Relaxed point defects in Ba2Y2Si2O9 (P21/c)

Each is one defect in a periodic cell, named by the atoms that it adds and removes. Nearby atoms may have rearranged, and its site needn't be the most stable one. Unless it was free, the lattice is the bulk crystal's, which may come from another functional.

Y in place of one O atom (Ba16O71Si16Y17, charge +3), loosely relaxed in r2SCAN:
120
Lattice="-3.8901 0 -10.4359 0 -11.584 0 -15.2718 0 -0.0213" pbc="T T T"
O -6.633 -8.434 -10.36
O -14.085 -8.337 -10.317
O -10.918 -8.363 -10.242
Y -6.919 -4.561 -9.955
Y -14.332 -4.445 -9.943
Y -18.121 -4.618 -9.829
Y -10.593 -4.528 -9.809
O -16.332 -8.899 -9.483
O -12.511 -5.665 -9.416
O -4.979 -5.545 -9.361
O -3.703 -8.308 -9.272
O -8.651 -5.773 -9.327
O -16.148 -5.699 -9.284
O -18.276 -10.773 -9.21
O -14.444 -10.792 -9.21
O -10.645 -10.837 -9.21
O -6.657 -10.784 -9.182
O -8.783 -8.985 -9.182
Si -14.672 -9.206 -9.093
Si -7.209 -9.234 -9.1
Si -10.432 -9.262 -8.999
Ba -4.838 -1.529 -8.991
Ba -16.326 -1.065 -8.787
Ba -12.508 -1.031 -8.778
Si -17.729 -9.243 -8.681
Ba -8.722 -1.018 -8.716
O -18.276 -3.005 -8.159
O -14.296 -2.963 -8.192
O -6.763 -3.028 -8.228
Y -4.822 -10.036 -8.082
O -10.645 -2.896 -8.128
O -6.61 -8.728 -7.658
O -14.392 -8.655 -7.605
O -10.743 -8.726 -7.505
Ba -12.491 -6.73 -6.987
Ba -8.72 -6.857 -6.939
Ba -4.904 -6.544 -6.916
Ba -16.178 -6.749 -6.833
Si -14.639 -3.45 -6.686
Si -7.068 -3.449 -6.685
Si -2.61 -3.477 -6.645
Si -10.262 -3.41 -6.649
O -4.796 -11.384 -6.483
O -10.456 -4.996 -6.462
O -16.268 -3.099 -6.492
O -16.256 -11.431 -6.391
O -2.856 -5.052 -6.433
O -14.36 -4.997 -6.371
O -6.919 -5.023 -6.384
O -8.648 -2.96 -6.424
O -12.432 -11.464 -6.349
O -8.707 -11.263 -6.297
Y -14.313 -10.285 -5.926
Y -10.721 -10.249 -5.78
Y -6.847 -10.213 -5.606
Y -2.624 -10.183 -5.567
O -6.32 -2.558 -5.577
O -14.089 -2.504 -5.5
O -10.85 -2.559 -5.408
O -3.201 -2.59 -5.441
O -4.866 -8.994 -5.204
O -15.947 -8.982 -4.978
O -12.685 -9.03 -4.991
O -8.004 -8.541 -4.962
Y -16.164 -1.362 -4.768
Y -8.719 -1.261 -4.689
Y -12.491 -1.279 -4.56
Y -4.8 -1.281 -4.633
O -10.42 -8.398 -4.17
O -4.759 -6.564 -4.095
O -14.411 -0.097 -4.147
O -10.533 -0.102 -4.088
O -6.77 -0.127 -4.108
O -2.818 -0.135 -4.116
O -16.259 -6.513 -3.983
O -12.373 -6.544 -4.047
O -2.826 -8.475 -3.864
Si -4.475 -8.126 -3.863
Si -12.057 -8.099 -3.82
Si -16.473 -8.077 -3.723
Si -8.845 -8.052 -3.677
Ba -10.563 -4.68 -3.579
Ba -6.662 -4.721 -3.489
Ba -2.925 -4.743 -3.543
O -8.664 -6.482 -3.366
Ba -14.302 -4.831 -3.43
O -16.226 -2.88 -3.118
O -8.542 -2.799 -3.03
O -12.56 -2.855 -2.872
O -4.811 -2.74 -2.863
O -4.96 -8.695 -2.421
O -8.552 -8.863 -2.319
O -16.04 -8.613 -2.264
O -12.351 -8.632 -2.316
Ba -14.27 -10.597 -1.784
Ba -2.796 -10.547 -1.74
Ba -6.686 -10.659 -1.616
Ba -10.477 -10.568 -1.647
Si -1.164 -2.378 -1.578
Si -8.871 -2.329 -1.509
Si -12.126 -2.349 -1.404
Si -4.389 -2.305 -1.366
O -10.489 -2.68 -1.266
O -0.954 -0.803 -1.293
O -2.958 -5.999 -1.177
O -10.553 -5.846 -1.195
O -2.762 -2.753 -1.162
O -12.407 -0.781 -1.17
O -8.618 -0.771 -1.23
O -6.574 -5.901 -1.137
O -4.594 -0.736 -1.065
O -14.234 -6.159 -0.999
Y -8.56 -7.016 -0.822
Y -4.87 -7.165 -0.635
Y -12.212 -7.079 -0.605
Y -0.983 -7.077 -0.514
O -0.353 -3.262 -0.5
O -8.25 -3.25 -0.34
O -12.619 -3.252 -0.155
O -4.994 -3.221 -0.172

Y in place of one O atom (Ba16O71Si16Y17, charge +5), loosely relaxed in r2SCAN:
120
Lattice="-3.8901 0 -10.4359 0 -11.584 0 -15.2718 0 -0.0213" pbc="T T T"
O -6.642 -8.288 -10.366
O -14.361 -8.319 -10.275
Y -6.735 -4.418 -9.949
Y -18.275 -4.484 -9.829
Y -14.163 -4.456 -9.838
O -17.163 -8.294 -9.666
O -11.905 -8.932 -9.607
Y -10.508 -4.645 -9.629
O -9.031 -8.863 -9.525
O -16.157 -5.464 -9.46
O -17.978 -10.718 -9.433
O -6.937 -10.745 -9.397
O -4.911 -5.743 -9.43
O -14.156 -10.641 -9.319
O -12.552 -5.815 -9.269
O -8.47 -5.694 -9.338
Si -7.281 -9.195 -9.172
Si -13.535 -9.13 -9.106
Ba -8.624 -1.096 -8.899
Si -18.066 -9.27 -8.812
Si -10.467 -9.28 -8.752
Ba -12.426 -1.066 -8.754
Ba -4.917 -1.008 -8.723
Ba -16.315 -1.286 -8.592
O -10.47 -10.859 -8.518
O -6.758 -2.99 -8.156
O -10.552 -2.745 -8.222
O -14.243 -2.984 -8.096
O -3.118 -2.894 -8.124
O -6.911 -8.714 -7.682
O -13.893 -8.638 -7.627
O -3.287 -8.785 -7.41
O -10.572 -8.525 -7.341
Ba -16.206 -6.826 -7.176
O -10.466 -5.067 -7.161
Ba -8.569 -6.792 -6.889
Ba -4.958 -6.697 -6.92
Si -10.318 -3.498 -6.821
Ba -12.414 -6.671 -6.667
Si -2.693 -3.501 -6.69
O -2.868 -5.096 -6.588
Si -14.703 -3.53 -6.636
Si -7.084 -3.471 -6.642
O -16.332 -3.116 -6.567
O -8.441 -11.555 -6.457
O -16.407 -11.339 -6.467
O -12.448 -11.331 -6.369
O -14.492 -5.093 -6.351
O -4.717 -11.426 -6.323
O -6.761 -4.993 -6.287
O -8.736 -3.181 -6.319
Y -10.338 -10.467 -6.07
Y -6.664 -10.257 -5.923
Y -14.375 -10.201 -5.904
Y -2.95 -10.228 -5.592
O -11.247 -3.019 -5.607
O -6.464 -2.486 -5.517
O -3.227 -2.653 -5.427
O -14.215 -2.638 -5.394
O -16.048 -8.786 -5.159
O -8.431 -9.067 -5.061
O -5.084 -8.956 -4.986
Y -16.309 -1.369 -4.822
Y -8.36 -1.384 -4.773
Y -12.491 -1.339 -4.829
Y -4.804 -1.288 -4.572
O -13.22 -8.934 -4.49
O -10.39 -0.383 -4.431
O -14.49 -0.188 -4.357
O -10.669 -8.642 -4.065
O -8.878 -6.557 -4.093
O -2.826 -0.171 -4.065
O -6.73 -0.072 -4.103
O -2.883 -8.46 -3.894
Si -9.045 -8.143 -3.877
O -4.783 -6.521 -3.926
Si -16.515 -8.106 -3.76
Si -4.517 -8.093 -3.741
O -16.265 -6.525 -3.551
Ba -2.924 -4.698 -3.632
Si -12.189 -8.265 -3.487
Ba -10.558 -4.592 -3.528
Ba -6.75 -4.854 -3.428
Ba -14.327 -4.673 -3.43
O -12.322 -6.667 -3.256
O -16.199 -2.756 -3.005
O -4.942 -2.923 -2.943
O -8.61 -2.815 -2.935
O -12.451 -2.435 -2.852
O -8.594 -8.62 -2.383
Ba -10.038 -10.845 -2.333
O -16.085 -8.799 -2.339
O -4.901 -8.643 -2.264
Ba -14.463 -10.803 -2.148
O -12.265 -8.973 -1.965
Ba -6.601 -10.577 -1.771
Ba -2.871 -10.565 -1.676
Si -4.565 -2.387 -1.467
Si -1.303 -2.314 -1.465
Si -8.828 -2.38 -1.386
O -2.902 -5.791 -1.263
O -2.923 -2.649 -1.255
Si -12.086 -2.085 -1.331
O -4.833 -0.804 -1.296
O -10.355 -5.745 -1.2
O -14.307 -5.939 -1.085
O -8.431 -0.846 -1.092
O -0.994 -0.772 -1.113
O -6.657 -6.128 -0.962
O -10.496 -2.549 -1.048
O -12.135 -0.445 -0.992
Y -1.082 -6.896 -0.917
Y -12.291 -6.756 -0.808
Y -8.632 -7.009 -0.721
Y -4.636 -7.006 -0.661
O -8.278 -3.408 -0.267
O -0.744 -3.292 -0.3
O -5.093 -3.295 -0.237
O -12.937 -2.891 -0.241
Y -11.999 -10.015 -0.059

Y in place of one O atom (Ba16O71Si16Y17, charge -1), relaxed in r2SCAN:
120
Lattice="-3.8901 0 -10.4359 0 -11.584 0 -15.2718 0 -0.0213" pbc="T T T"
Y -16.362 -9.773 -10.314
O -6.982 -8.287 -10.308
O -10.275 -8.267 -10.178
O -12.937 -9.123 -10.028
Y -18.268 -4.443 -9.868
Y -6.682 -4.388 -9.941
Y -14.135 -4.639 -9.673
Y -10.52 -4.491 -9.647
O -16.259 -5.413 -9.536
O -4.811 -8.862 -9.442
O -8.506 -5.564 -9.383
O -10.497 -10.794 -9.306
O -6.571 -10.836 -9.28
O -4.949 -5.613 -9.279
O -18.116 -10.715 -9.194
O -12.333 -5.812 -9.205
Si -6.776 -9.24 -8.974
Si -18.542 -9.095 -8.962
Si -14.201 -9.067 -8.99
Si -10.077 -9.279 -8.916
Ba -12.481 -0.822 -8.874
O -14.68 -10.701 -8.779
Ba -4.713 -0.978 -8.772
Ba -8.594 -0.929 -8.824
Ba -16.354 -1.15 -8.666
O -8.48 -9.317 -8.583
O -6.571 -2.908 -8.178
O -14.287 -2.765 -8.23
O -18.26 -3 -8.061
O -10.668 -2.626 -8.126
O -10.71 -8.731 -7.502
O -6.431 -8.677 -7.472
O -13.948 -8.576 -7.436
O -3.128 -8.732 -7.333
Ba -16.252 -6.998 -7.274
O -14.432 -5.119 -7.176
Ba -8.538 -6.896 -7.082
O -10.396 -4.968 -7.052
Ba -4.836 -6.705 -6.853
Si -14.575 -3.55 -6.836
Si -10.211 -3.395 -6.781
Ba -12.347 -6.716 -6.713
Si -6.99 -3.429 -6.702
Si -2.538 -3.53 -6.593
O -8.601 -3.01 -6.555
O -16.512 -11.492 -6.378
O -8.63 -11.529 -6.38
O -12.353 -11.412 -6.417
O -2.738 -5.106 -6.399
O -6.79 -4.995 -6.423
O -16.163 -3.128 -6.403
O -4.785 -11.491 -6.278
Y -14.426 -10.381 -6.098
Y -10.434 -10.347 -5.882
Y -6.707 -10.294 -5.889
Y -2.974 -10.235 -5.699
O -13.708 -3.101 -5.568
O -10.772 -2.828 -5.381
O -6.442 -2.563 -5.443
O -3.137 -2.643 -5.364
O -16.019 -9.104 -5.064
O -8.43 -8.986 -5.146
O -5.131 -9.044 -4.904
Y -12.424 -1.398 -4.837
Y -8.554 -1.401 -4.724
Y -16.474 -1.348 -4.737
O -13.103 -9.238 -4.565
Y -4.867 -1.266 -4.505
O -14.468 -0.405 -4.492
O -8.96 -6.495 -4.287
O -16.149 -6.548 -4.175
O -10.443 -0.238 -4.219
O -10.634 -8.642 -4.075
O -6.821 -0.128 -4.094
O -2.888 -8.353 -4.033
Si -9.023 -8.062 -3.953
O -2.906 -0.13 -4.003
Si -16.501 -8.086 -3.89
O -4.861 -6.548 -3.911
Si -4.52 -8.114 -3.745
Si -12.218 -8.341 -3.589
O -12.443 -6.747 -3.619
Ba -2.89 -4.813 -3.593
Ba -6.828 -4.823 -3.515
Ba -14.316 -4.73 -3.369
Ba -10.678 -4.663 -3.336
O -16.234 -2.877 -3.004
O -4.951 -2.956 -2.894
O -8.69 -2.878 -2.89
O -12.553 -2.449 -2.883
O -8.483 -8.466 -2.485
Ba -14.441 -10.691 -2.371
O -16.142 -8.591 -2.38
O -4.822 -8.661 -2.259
Ba -10.147 -10.597 -2.01
O -12.319 -8.879 -2.033
Ba -6.685 -10.497 -1.645
Ba -2.845 -10.469 -1.59
Si -4.564 -2.312 -1.463
Si -1.304 -2.306 -1.501
Si -8.994 -2.389 -1.366
Si -12.222 -2.023 -1.366
O -4.793 -0.714 -1.431
O -2.929 -2.609 -1.253
O -0.964 -0.745 -1.339
O -2.797 -5.846 -1.202
O -8.578 -0.846 -1.165
O -14.509 -5.987 -1.058
O -6.638 -5.824 -1.082
O -10.652 -2.581 -1.067
O -12.252 -0.389 -1.095
O -10.219 -6.025 -1.016
Y -12.385 -6.667 -0.917
Y -4.737 -6.957 -0.684
Y -8.346 -7.181 -0.515
Y -1.081 -7.138 -0.49
O -0.769 -3.195 -0.264
O -13.169 -2.738 -0.29
O -8.416 -3.342 -0.192
O -5.128 -3.06 -0.154

Y in place of one O atom (Ba16O71Si16Y17, charge -3), loosely relaxed in r2SCAN:
120
Lattice="-3.8901 0 -10.4359 0 -11.584 0 -15.2718 0 -0.0213" pbc="T T T"
O -6.956 -8.276 -10.267
O -10.295 -8.27 -10.153
O -13.118 -9.079 -10.006
Y -18.254 -4.387 -9.879
Y -6.638 -4.409 -9.913
Y -10.533 -4.484 -9.767
Y -14.155 -4.622 -9.717
O -16.265 -5.373 -9.617
O -10.458 -10.818 -9.388
O -4.916 -5.588 -9.256
O -8.539 -5.527 -9.348
O -6.541 -10.827 -9.198
O -18.192 -10.642 -9.167
O -4.89 -8.791 -9.215
O -12.313 -5.773 -9.243
Si -14.466 -9.4 -9.066
Si -10.053 -9.318 -8.923
Si -6.704 -9.206 -8.912
Si -18.543 -9.005 -8.874
Ba -16.288 -0.971 -8.763
Ba -12.349 -0.944 -8.815
Ba -8.574 -0.93 -8.761
Ba -4.663 -0.962 -8.746
O -8.461 -9.324 -8.599
O -14.289 -10.951 -8.345
O -14.339 -2.75 -8.295
O -6.569 -2.899 -8.157
O -18.177 -2.935 -8.068
O -10.641 -2.867 -8.086
O -14.243 -8.574 -7.581
O -10.71 -8.811 -7.505
O -6.515 -8.647 -7.369
Ba -16.32 -7.014 -7.407
O -14.455 -5.105 -7.268
O -3.169 -8.729 -7.209
Ba -8.585 -6.913 -7.026
Ba -12.468 -6.841 -6.855
Si -14.564 -3.539 -6.892
Ba -4.83 -6.715 -6.84
Si -10.191 -3.49 -6.668
Si -6.972 -3.452 -6.685
O -10.445 -5.068 -6.591
Si -2.502 -3.496 -6.598
O -8.58 -3.061 -6.521
O -16.555 -11.513 -6.392
O -12.233 -11.497 -6.378
O -8.675 -11.53 -6.352
O -2.759 -5.064 -6.418
O -6.778 -5.024 -6.447
O -16.125 -3.136 -6.359
O -4.787 -11.519 -6.252
Y -14.35 -10.406 -6.178
Y -6.724 -10.325 -5.875
Y -10.493 -10.313 -5.76
Y -2.983 -10.273 -5.685
O -13.62 -3.103 -5.673
O -6.397 -2.612 -5.426
O -3.115 -2.625 -5.362
O -10.683 -2.707 -5.342
O -8.372 -9.004 -5.092
O -15.904 -9.21 -4.895
O -12.809 -9.218 -4.862
O -5.185 -9.116 -4.811
Y -12.405 -1.404 -4.788
Y -8.626 -1.39 -4.688
Y -16.47 -1.337 -4.743
Y -4.867 -1.273 -4.469
O -14.449 -0.433 -4.533
O -16.164 -6.576 -4.224
O -8.763 -6.505 -4.212
O -2.898 -8.369 -4.133
O -10.444 -0.205 -4.104
O -6.826 -0.169 -4.093
O -10.524 -8.542 -4.01
O -2.898 -0.143 -3.969
Si -16.524 -8.1 -3.89
Si -8.905 -8.064 -3.89
O -12.45 -6.68 -3.924
O -4.845 -6.565 -3.946
Si -12.147 -8.248 -3.768
Si -4.511 -8.13 -3.744
Ba -2.847 -4.836 -3.597
Ba -6.801 -4.811 -3.513
Ba -14.32 -4.724 -3.463
Ba -10.636 -4.715 -3.454
O -16.258 -2.863 -2.969
O -4.883 -2.994 -2.891
O -8.698 -2.872 -2.883
O -12.566 -2.605 -2.92
Ba -14.512 -10.597 -2.49
O -8.389 -8.497 -2.427
O -1.031 -8.53 -2.315
O -12.408 -8.726 -2.24
O -4.751 -8.629 -2.229
Ba -10.213 -10.505 -1.8
Ba -6.693 -10.508 -1.696
Ba -2.842 -10.469 -1.54
Si -4.556 -2.286 -1.477
Si -1.308 -2.272 -1.472
O -4.792 -0.694 -1.544
Si -9.032 -2.351 -1.379
Si -12.277 -2.036 -1.441
O -0.942 -0.715 -1.333
O -12.395 -0.403 -1.327
O -2.8 -5.831 -1.171
O -2.936 -2.557 -1.175
O -8.587 -0.821 -1.152
O -14.539 -5.88 -1.107
O -6.614 -5.852 -1.11
O -10.685 -2.513 -1.088
Y -12.433 -6.604 -1.007
O -10.23 -6.051 -1.037
Y -4.707 -6.969 -0.639
Y -8.385 -7.232 -0.482
Y -0.981 -7.19 -0.434
O -13.195 -2.683 -0.3
Y -12.863 -9.63 -0.187
O -8.451 -3.323 -0.216
O -0.786 -3.149 -0.22
O -5.21 -2.968 -0.179

Y in place of one O atom (Ba16O71Si16Y17, charge +2, atomic moments summing to 0.6 μB), loosely relaxed in r2SCAN:
120
Lattice="-3.8901 0 -10.4359 0 -11.584 0 -15.2718 0 -0.0213" pbc="T T T"
O -10.696 -8.246 -10.292
O -13.38 -8.904 -10.121
O -5.986 -8.881 -10.026
O -18.325 -8.351 -9.956
Y -6.792 -4.6 -9.99
Y -14.395 -4.548 -9.936
Y -18.263 -4.564 -9.797
Y -10.64 -4.478 -9.786
O -15.88 -9.064 -9.737
O -18.029 -10.828 -9.395
O -10.526 -10.764 -9.356
O -8.567 -8.93 -9.384
O -12.571 -5.682 -9.365
O -8.682 -5.694 -9.38
O -16.297 -5.693 -9.33
O -4.958 -5.729 -9.273
Si -10.237 -9.213 -9.088
Si -17.362 -9.34 -8.995
Si -14.379 -9.329 -8.958
Si -7.082 -9.286 -8.893
Ba -16.298 -1.139 -8.77
Ba -8.743 -1.035 -8.782
Ba -4.903 -1.39 -8.656
Ba -12.413 -1.006 -8.733
O -6.75 -10.847 -8.555
O -14.377 -10.89 -8.545
O -6.914 -3.076 -8.369
Y -4.552 -9.721 -8.305
O -14.279 -3 -8.238
O -3.024 -3.029 -8.054
O -10.574 -2.898 -8.061
O -10.543 -8.698 -7.586
O -14.321 -8.49 -7.583
O -6.612 -8.532 -7.53
Ba -16.231 -6.774 -6.875
Ba -8.616 -6.758 -6.911
Ba -12.424 -6.733 -6.921
Si -7.008 -3.37 -6.774
Ba -4.913 -6.531 -6.656
Si -14.601 -3.468 -6.719
O -4.568 -11.091 -6.561
Si -2.58 -3.467 -6.566
Si -10.185 -3.384 -6.573
O -16.226 -3.121 -6.485
O -16.289 -11.506 -6.378
O -8.818 -11.395 -6.356
O -14.351 -5.025 -6.425
O -10.424 -4.959 -6.376
O -12.351 -11.436 -6.325
O -2.856 -5.021 -6.273
O -6.827 -4.9 -6.328
O -8.561 -2.932 -6.316
Y -14.313 -10.325 -6.043
O -6.019 -2.346 -6.036
Y -6.857 -10.266 -5.873
Y -10.614 -10.168 -5.766
Y -2.623 -10.223 -5.677
O -14.026 -2.528 -5.54
O -3.085 -2.526 -5.358
O -10.788 -2.526 -5.342
O -15.999 -8.974 -5.069
O -12.751 -8.969 -5.062
O -8.459 -8.916 -5.143
O -5.356 -8.895 -4.865
Y -16.18 -1.362 -4.743
Y -8.797 -1.204 -4.652
Y -4.761 -1.185 -4.667
Y -12.473 -1.223 -4.568
O -6.774 -0.156 -4.246
O -14.415 -0.099 -4.188
O -2.801 -0.084 -4.093
O -2.948 -8.471 -4.038
O -10.581 -8.433 -3.966
O -16.339 -6.523 -4.03
O -12.469 -6.527 -3.994
O -8.688 -6.492 -4.025
O -10.542 -0.021 -4.046
Si -16.577 -8.095 -3.82
Si -12.218 -8.103 -3.803
Si -8.946 -8.068 -3.847
Si -4.577 -8.141 -3.686
O -4.811 -6.54 -3.701
Ba -14.372 -4.78 -3.546
Ba -10.602 -4.738 -3.538
Ba -6.765 -4.698 -3.486
Ba -2.935 -4.729 -3.474
O -8.606 -2.785 -2.968
O -4.944 -2.713 -2.993
O -12.585 -2.854 -2.912
O -16.173 -2.794 -2.948
O -8.48 -8.643 -2.419
O -12.617 -8.65 -2.326
O -0.905 -8.648 -2.336
O -4.816 -8.76 -2.199
Ba -14.388 -10.67 -1.766
Ba -6.783 -10.619 -1.735
Ba -2.843 -10.534 -1.723
Ba -10.554 -10.427 -1.705
Si -8.976 -2.323 -1.452
Si -4.549 -2.294 -1.476
Si -1.322 -2.364 -1.422
Si -12.184 -2.347 -1.435
O -2.946 -2.794 -1.29
O -6.748 -5.843 -1.155
O -10.575 -2.807 -1.229
O -12.339 -0.756 -1.241
O -8.792 -0.747 -1.197
O -4.694 -0.714 -1.197
O -10.603 -6.103 -1.122
O -2.891 -6.149 -1.122
O -14.367 -5.959 -1.116
O -1.103 -0.818 -1.037
Y -8.577 -7.125 -0.662
Y -4.99 -7.037 -0.71
Y -0.928 -7.159 -0.564
Y -12.561 -7.083 -0.637
O -8.335 -3.207 -0.263
O -5.205 -3.181 -0.305
O -0.758 -3.326 -0.243
O -12.82 -3.186 -0.207

Y in place of one O atom (Ba16O71Si16Y17, charge +4, atomic moments summing to 0.5 μB), relaxed in r2SCAN:
120
Lattice="-3.8901 0 -10.4359 0 -11.584 0 -15.2718 0 -0.0213" pbc="T T T"
Y -15.957 -9.978 -10.388
O -6.702 -8.291 -10.384
O -14.345 -8.31 -10.234
Y -6.72 -4.421 -9.946
Y -18.277 -4.465 -9.82
Y -14.168 -4.452 -9.824
O -17.152 -8.235 -9.715
O -11.899 -8.95 -9.597
Y -10.509 -4.648 -9.627
O -9.055 -8.871 -9.53
O -16.161 -5.428 -9.468
O -6.968 -10.756 -9.427
O -17.931 -10.646 -9.426
O -8.473 -5.697 -9.351
O -4.919 -5.721 -9.412
O -14.153 -10.651 -9.296
O -12.546 -5.812 -9.255
Si -7.309 -9.209 -9.189
Si -13.527 -9.146 -9.086
Si -18.37 -9.107 -9.032
Ba -8.624 -1.106 -8.897
Ba -4.88 -0.941 -8.781
Si -10.471 -9.292 -8.734
Ba -12.429 -1.07 -8.74
Ba -16.335 -1.25 -8.584
O -10.467 -10.87 -8.486
O -6.756 -2.973 -8.158
O -10.548 -2.75 -8.208
O -14.246 -2.97 -8.096
O -3.128 -2.877 -8.112
O -6.937 -8.738 -7.695
O -13.852 -8.66 -7.596
O -3.137 -8.751 -7.446
O -10.568 -8.53 -7.325
Ba -16.23 -6.911 -7.254
O -10.459 -5.075 -7.155
Ba -8.558 -6.792 -6.894
Ba -4.923 -6.748 -6.944
Si -10.306 -3.507 -6.81
Si -2.69 -3.506 -6.691
Ba -12.42 -6.669 -6.65
O -2.857 -5.103 -6.615
Si -14.711 -3.535 -6.643
Si -7.068 -3.469 -6.646
O -16.333 -3.106 -6.56
O -8.445 -11.568 -6.443
O -16.343 -11.382 -6.429
O -4.716 -11.421 -6.353
O -14.506 -5.104 -6.39
O -12.431 -11.352 -6.347
O -6.736 -4.996 -6.31
O -8.724 -3.192 -6.309
Y -10.335 -10.475 -6.043
Y -6.661 -10.265 -5.93
Y -14.36 -10.223 -5.881
Y -2.905 -10.213 -5.698
O -11.231 -3.031 -5.591
O -6.461 -2.492 -5.506
O -14.2 -2.661 -5.394
O -3.228 -2.678 -5.415
O -16.029 -8.811 -5.162
O -8.424 -9.069 -5.058
O -5.108 -8.938 -5.011
Y -16.294 -1.367 -4.8
Y -12.485 -1.353 -4.8
Y -8.352 -1.384 -4.75
Y -4.779 -1.276 -4.595
O -13.209 -8.956 -4.458
O -10.379 -0.381 -4.393
O -14.46 -0.205 -4.316
O -10.661 -8.648 -4.055
O -8.878 -6.56 -4.103
O -2.824 -0.155 -4.102
O -6.712 -0.07 -4.105
O -2.89 -8.456 -3.948
Si -9.038 -8.146 -3.875
O -4.788 -6.522 -3.908
Si -16.523 -8.103 -3.787
Si -4.52 -8.099 -3.762
O -16.259 -6.525 -3.612
Ba -2.914 -4.719 -3.632
Si -12.178 -8.277 -3.46
Ba -10.56 -4.598 -3.503
Ba -6.748 -4.853 -3.444
Ba -14.34 -4.709 -3.446
O -12.321 -6.675 -3.252
O -4.946 -2.917 -2.953
O -16.2 -2.797 -2.999
O -8.608 -2.826 -2.919
O -12.441 -2.454 -2.835
O -16.116 -8.79 -2.358
O -8.584 -8.613 -2.379
Ba -10.075 -10.823 -2.271
O -4.895 -8.657 -2.284
Ba -14.458 -10.758 -2.117
O -12.244 -8.972 -1.94
Ba -6.606 -10.575 -1.771
Ba -2.88 -10.558 -1.715
Si -4.572 -2.387 -1.475
Si -1.31 -2.321 -1.472
Si -8.833 -2.377 -1.374
O -2.871 -5.813 -1.252
O -2.93 -2.659 -1.261
Si -12.093 -2.071 -1.315
O -4.834 -0.803 -1.298
O -10.348 -5.75 -1.184
O -1.01 -0.768 -1.169
O -14.327 -5.919 -1.084
O -8.428 -0.842 -1.092
O -6.665 -6.128 -0.964
O -10.499 -2.542 -1.033
O -12.147 -0.436 -0.983
Y -1.062 -6.957 -0.839
Y -12.318 -6.756 -0.788
Y -8.641 -7.018 -0.699
Y -4.633 -7.002 -0.682
O -0.751 -3.257 -0.274
O -8.282 -3.396 -0.247
O -5.11 -3.291 -0.247
O -12.948 -2.874 -0.227

Y in place of one O atom (Ba16O71Si16Y17, charge -2, atomic moments summing to 0.5 μB), loosely relaxed in r2SCAN:
120
Lattice="-3.8901 0 -10.4359 0 -11.584 0 -15.2718 0 -0.0213" pbc="T T T"
O -6.982 -8.271 -10.269
O -10.286 -8.263 -10.152
O -13.069 -9.116 -10.028
Y -18.264 -4.392 -9.865
Y -6.648 -4.392 -9.909
Y -10.535 -4.474 -9.79
Y -14.134 -4.627 -9.685
O -16.262 -5.377 -9.582
O -10.445 -10.815 -9.387
O -8.545 -5.511 -9.361
O -4.899 -8.828 -9.281
O -4.927 -5.585 -9.255
O -6.569 -10.833 -9.218
O -12.303 -5.782 -9.232
O -18.145 -10.642 -9.142
Si -14.411 -9.421 -9.094
Si -10.057 -9.312 -8.918
Si -6.732 -9.215 -8.922
Si -18.569 -9.013 -8.928
Ba -12.321 -0.952 -8.825
Ba -4.673 -0.951 -8.754
Ba -16.272 -1.043 -8.72
Ba -8.577 -0.941 -8.748
O -8.468 -9.311 -8.573
O -14.28 -10.971 -8.375
O -14.302 -2.759 -8.265
O -6.563 -2.888 -8.154
O -18.188 -2.938 -8.066
O -10.656 -2.909 -8.078
O -14.245 -8.584 -7.621
O -10.725 -8.806 -7.505
O -6.491 -8.65 -7.391
Ba -16.305 -6.997 -7.364
O -3.14 -8.704 -7.277
O -14.445 -5.116 -7.253
Ba -8.579 -6.903 -7.032
Si -14.551 -3.553 -6.868
Ba -12.458 -6.846 -6.835
Ba -4.835 -6.71 -6.828
Si -10.192 -3.507 -6.655
Si -6.968 -3.441 -6.682
Si -2.507 -3.496 -6.597
O -10.446 -5.081 -6.518
O -8.582 -3.066 -6.529
O -16.545 -11.498 -6.403
O -12.235 -11.488 -6.382
O -8.677 -11.527 -6.351
O -2.756 -5.066 -6.416
O -6.77 -5.013 -6.442
O -16.124 -3.135 -6.371
O -4.789 -11.504 -6.259
Y -14.343 -10.414 -6.201
Y -6.73 -10.311 -5.873
Y -10.485 -10.311 -5.767
Y -2.988 -10.26 -5.715
O -13.622 -3.136 -5.633
O -6.409 -2.59 -5.423
O -3.115 -2.618 -5.366
O -10.675 -2.701 -5.337
O -8.399 -8.99 -5.101
O -15.886 -9.205 -4.891
O -12.842 -9.214 -4.826
O -5.165 -9.086 -4.845
Y -12.4 -1.41 -4.801
Y -16.484 -1.336 -4.756
Y -8.619 -1.39 -4.692
O -14.448 -0.443 -4.562
Y -4.871 -1.251 -4.458
O -16.147 -6.565 -4.238
O -8.786 -6.499 -4.201
O -2.883 -8.352 -4.142
O -10.449 -0.203 -4.108
O -6.831 -0.147 -4.096
O -10.546 -8.552 -3.974
O -2.885 -0.114 -3.992
Si -16.511 -8.088 -3.894
Si -8.924 -8.06 -3.886
O -4.839 -6.553 -3.941
Si -4.5 -8.119 -3.754
O -12.464 -6.687 -3.842
Si -12.17 -8.259 -3.725
Ba -2.855 -4.827 -3.602
Ba -6.802 -4.809 -3.521
Ba -10.637 -4.714 -3.469
Ba -14.333 -4.719 -3.418
O -16.271 -2.857 -2.979
O -4.872 -3.009 -2.906
O -8.713 -2.881 -2.888
O -12.576 -2.566 -2.906
Ba -14.578 -10.584 -2.57
O -8.393 -8.501 -2.43
O -1.003 -8.514 -2.316
O -12.451 -8.764 -2.195
O -4.745 -8.629 -2.244
Ba -10.178 -10.531 -1.837
Ba -6.687 -10.501 -1.683
O -4.788 -0.693 -1.618
Ba -2.852 -10.469 -1.545
Si -4.558 -2.282 -1.498
Si -1.313 -2.267 -1.479
Si -9.034 -2.352 -1.384
Si -12.281 -2.014 -1.423
O -0.943 -0.709 -1.345
O -12.413 -0.377 -1.271
O -2.793 -5.828 -1.169
O -2.941 -2.548 -1.166
O -8.563 -0.829 -1.161
O -14.523 -5.915 -1.079
O -6.625 -5.854 -1.12
O -10.688 -2.473 -1.081
O -10.247 -6.047 -1.018
Y -12.406 -6.635 -0.925
Y -4.719 -6.963 -0.652
Y -8.374 -7.232 -0.486
Y -1.031 -7.16 -0.441
O -13.186 -2.7 -0.294
Y -12.818 -9.744 -0.18
O -8.468 -3.332 -0.219
O -0.779 -3.152 -0.235
O -5.233 -2.937 -0.195
